Relaxed structures: P63mc PbI2(0001) [4H polytype] on R-3m MgB9N(0001)

4 cells of PbI2(0001) on 3 of MgB9N(0001), with [2-1-10] along [10-10]; the film is strained by +3.8% and +3.8% in the plane and −4.2% along its normal. The learned potential PET-MAD placed the film on the substrate, for up to three pairs of terminations. DFT then relaxed up to 6 Å on each side of the interface, with the rest of the substrate held and the rest of the film rigid, and the same atoms of each slab alone.

The interface (162 B, 32 I, 18 Mg, 18 N and 16 Pb atoms), relaxed in r2SCAN+rVV10:
246
Lattice="0 9.4845 0 -8.2138 -4.7423 0 0 0 60.48" pbc="T T F"
B -4.669 -2.692 7.749
Mg -5.502 0.011 7.652
Mg -0.026 0.011 7.652
B -7.407 2.05 7.749
B -1.931 2.05 7.749
Mg -2.764 4.754 7.652
B -6.277 -2.692 7.761
B -8.213 0.655 7.762
B -2.737 0.655 7.762
B -3.539 2.05 7.761
B -5.475 5.397 7.762
B -0.801 6.793 7.761
B -7.343 -2.083 8.901
B -3.61 -2.085 8.9
B -2.738 -0.573 8.9
B -6.348 2.657 8.9
B -4.605 2.66 8.901
B -0.872 2.657 8.9
B -5.476 4.17 8.9
B 0 4.17 8.9
B -1.867 7.402 8.901
N -5.475 0 9.717
N 0.001 0 9.717
N -2.737 4.742 9.717
B -8.213 -3.254 9.988
B -6.764 -0.744 9.989
B -4.186 -0.744 9.987
B -1.288 -0.744 9.989
B -5.475 1.488 9.988
B -6.924 3.998 9.987
B -4.026 3.998 9.989
B -1.448 3.998 9.987
B -2.737 6.231 9.988
B -6.758 -2.422 10.6
B -4.191 -2.42 10.6
B -2.738 0.099 10.601
B -6.929 2.322 10.6
B -4.02 2.321 10.6
B -1.453 2.322 10.6
B -5.476 4.841 10.601
B 0 4.841 10.601
B -1.282 7.063 10.6
N -5.475 -3.162 10.948
N -8.213 1.581 10.948
N -2.737 1.581 10.948
B -8.213 -2.599 11.651
B -7.33 -1.071 11.65
B -3.62 -1.071 11.65
B -1.854 -1.071 11.65
B -5.475 2.143 11.651
B -6.358 3.671 11.65
B -4.592 3.672 11.65
B -0.882 3.671 11.65
B -2.737 6.886 11.651
B -6.347 -0.503 12.9
B -4.604 -0.503 12.9
B -0.871 -0.503 12.9
B -5.476 1.006 12.9
B 0 1.006 12.9
B -7.343 4.239 12.9
B -3.609 4.239 12.9
B -1.867 4.239 12.9
B -2.738 5.748 12.9
Mg -5.476 -3.161 13.041
Mg -2.738 1.581 13.041
Mg 0 6.323 13.041
Mg -2.738 -1.581 14.202
Mg -5.476 3.161 14.202
Mg 0 3.162 14.202
B -7.343 -4.239 14.344
B -5.476 -1.006 14.344
B -6.347 0.503 14.344
B -4.604 0.503 14.344
B -0.871 0.503 14.344
B -2.738 3.736 14.344
B -3.609 5.245 14.344
B -1.867 5.245 14.344
B 0 8.478 14.344
B -6.361 -3.673 15.598
B -5.476 -2.139 15.598
B -7.329 1.07 15.598
B -3.623 1.07 15.598
B -1.853 1.07 15.598
B -2.738 2.603 15.598
B -4.591 5.812 15.598
B -0.885 5.812 15.598
B 0 7.345 15.598
N -2.738 -1.581 16.288
N -5.476 3.161 16.288
N 0 3.162 16.288
B -6.931 -2.322 16.628
B -4.021 -2.322 16.628
B -2.738 -0.099 16.628
B -6.759 2.421 16.628
B -4.193 2.421 16.628
B -1.283 2.421 16.628
B -5.476 4.643 16.628
B 0 4.643 16.628
B -1.455 7.163 16.628
B -6.931 -4.001 17.27
B -5.476 -1.482 17.27
B -6.759 0.741 17.27
B -4.193 0.741 17.27
B -1.283 0.741 17.27
B -2.738 3.26 17.27
B -4.021 5.483 17.27
B -1.455 5.483 17.27
B 0 8.003 17.27
N -5.476 0 17.61
N 0 0 17.61
N -2.738 4.742 17.61
B -6.361 -2.65 18.299
B -4.591 -2.65 18.299
B -2.738 0.559 18.299
B -7.329 2.092 18.299
B -3.623 2.092 18.299
B -1.853 2.092 18.299
B -5.476 5.301 18.299
B 0 5.301 18.299
B -0.885 6.834 18.299
B -7.342 -2.084 19.554
B -3.609 -2.084 19.554
B -2.738 -0.575 19.554
B -6.347 2.658 19.554
B -4.604 2.658 19.554
B -0.871 2.658 19.554
B -5.476 4.168 19.554
B 0 4.168 19.554
B -1.867 7.401 19.554
Mg -5.476 0 19.695
Mg 0 0 19.695
Mg -2.738 4.742 19.695
Mg -5.476 -3.162 20.857
Mg -2.738 1.581 20.857
Mg 0 6.323 20.857
B -7.342 -1.078 20.998
B -3.609 -1.078 20.998
B -1.867 -1.078 20.998
B -5.476 2.155 20.998
B 0 2.155 20.998
B -6.347 3.665 20.998
B -4.604 3.665 20.998
B -0.871 3.665 20.998
B -2.738 6.898 20.998
B -6.357 -0.508 22.249
B -4.59 -0.513 22.245
B -5.479 1.018 22.244
B -8.211 -3.715 22.257
B -0.881 -0.509 22.254
B -7.329 4.235 22.262
B -3.625 4.226 22.252
B -1.854 4.227 22.258
B -2.738 5.757 22.255
N -5.481 -3.161 22.949
N -2.739 1.583 22.929
N 0 6.321 22.972
B -6.767 -3.898 23.298
B -5.468 -1.678 23.275
B -6.926 0.84 23.29
B -4.016 0.837 23.257
B -1.456 0.846 23.266
B -8.209 3.068 23.308
B -2.742 3.061 23.274
B -4.2 5.577 23.279
B -1.283 5.567 23.31
B -6.92 -0.839 23.908
B -4.001 -0.849 23.906
B -5.468 1.683 23.9
B -0.021 1.696 23.939
B -6.768 3.916 23.939
B -4.214 3.905 23.925
B -1.291 3.89 23.94
B -2.736 6.41 23.909
B -1.453 8.643 23.914
N -8.209 -1.569 24.248
N -5.488 3.16 24.238
N -2.727 7.89 24.212
B -4.534 0.518 24.928
B -7.354 -4.206 25.009
B -5.433 -1.029 24.958
B -6.323 0.512 24.994
B -0.93 0.516 24.964
B -2.771 3.704 24.976
B -1.869 5.215 25.011
B -3.639 5.255 24.974
B -0.003 8.484 25.013
B -2.233 0.831 25.935
B -3.125 2.421 25.943
B -6.361 -3.339 26.008
B -4.607 6.119 25.99
B -0.789 5.825 26.135
B -0.017 7.238 26.135
B -7.394 1.117 26.166
B -5.448 -2.087 26.323
Mg -7.767 -1.18 26.272
Mg -5.743 2.739 26.272
Mg -2.548 7.579 26.265
B -3.695 1.049 26.387
I -1.167 2.48 28.932
I -5.543 4.545 28.937
I -5.494 -0.095 29.13
I -1.68 7.192 29.289
Pb -4.152 2.335 30.78
Pb -0.03 0.016 30.875
Pb -0.024 4.739 30.863
Pb -4.221 -2.374 31.085
I -6.771 2.441 32.591
I -2.772 4.638 32.635
I -7.109 -2.339 32.726
I -2.784 -0.025 32.667
I -5.557 -0.015 35.876
I -1.45 2.356 35.876
I -5.557 4.727 35.876
I -1.45 7.099 35.876
Pb -6.928 -2.386 37.657
Pb -2.821 -0.015 37.657
Pb -6.928 2.356 37.657
Pb -2.821 4.727 37.657
I -4.189 -2.387 39.436
I -0.082 -0.016 39.436
I -4.189 2.355 39.436
I -0.082 4.726 39.436
I -5.557 -0.016 42.637
I -1.45 2.355 42.637
I -5.557 4.726 42.637
I -1.45 7.097 42.637
Pb -4.189 -2.386 44.42
Pb -0.082 -0.015 44.42
Pb -4.189 2.356 44.42
Pb -0.082 4.727 44.42
I -6.927 -2.388 46.196
I -2.82 -0.017 46.196
I -6.927 2.354 46.196
I -2.82 4.725 46.196
I -5.554 -0.019 49.435
I -1.447 2.352 49.435
I -5.554 4.723 49.435
I -1.447 7.094 49.435
Pb -6.923 -2.391 51.211
Pb -2.816 -0.02 51.211
Pb -6.923 2.351 51.211
Pb -2.816 4.722 51.211
I -4.185 -2.391 52.999
I -0.078 -0.02 52.999
I -4.185 2.351 52.999
I -0.078 4.722 52.999

The strained slab of P63mc PbI2(0001) [4H polytype] alone (32 I and 16 Pb atoms), relaxed in r2SCAN+rVV10:
48
Lattice="0 9.4845 0 -8.2138 -4.7423 0 0 0 38.4" pbc="T T F"
I -5.464 -0.002 7.243
I -1.358 2.375 7.237
I -5.47 4.742 7.239
I -1.359 7.115 7.232
Pb -8.203 0.003 9.026
Pb -4.095 2.373 9.024
Pb -8.204 4.741 9.022
Pb -4.093 7.109 9.024
I -6.835 -2.372 10.799
I -2.731 -0.001 10.798
I -6.835 2.373 10.8
I -2.729 4.744 10.805
I -5.468 0 14.045
I -1.362 2.371 14.045
I -5.469 4.742 14.045
I -1.362 7.113 14.045
Pb -6.839 -2.371 15.826
Pb -2.732 0 15.826
Pb -6.839 2.371 15.826
Pb -2.732 4.742 15.826
I -8.207 -0.001 17.605
I -4.1 2.37 17.605
I -8.207 4.741 17.605
I -4.1 7.112 17.605
I -5.469 -0.001 20.806
I -1.362 2.37 20.806
I -5.469 4.741 20.806
I -1.362 7.112 20.806
Pb -8.208 0 22.59
Pb -4.101 2.371 22.59
Pb -8.208 4.742 22.59
Pb -4.101 7.113 22.59
I -6.838 -2.373 24.366
I -2.732 -0.002 24.366
I -6.838 2.369 24.366
I -2.732 4.74 24.366
I -5.466 -0.004 27.605
I -1.359 2.367 27.605
I -5.466 4.738 27.605
I -1.359 7.109 27.605
Pb -6.834 -2.376 29.381
Pb -2.727 -0.005 29.381
Pb -6.834 2.366 29.381
Pb -2.727 4.737 29.381
I -8.203 -0.005 31.168
I -4.096 2.366 31.168
I -8.203 4.737 31.168
I -4.096 7.109 31.168
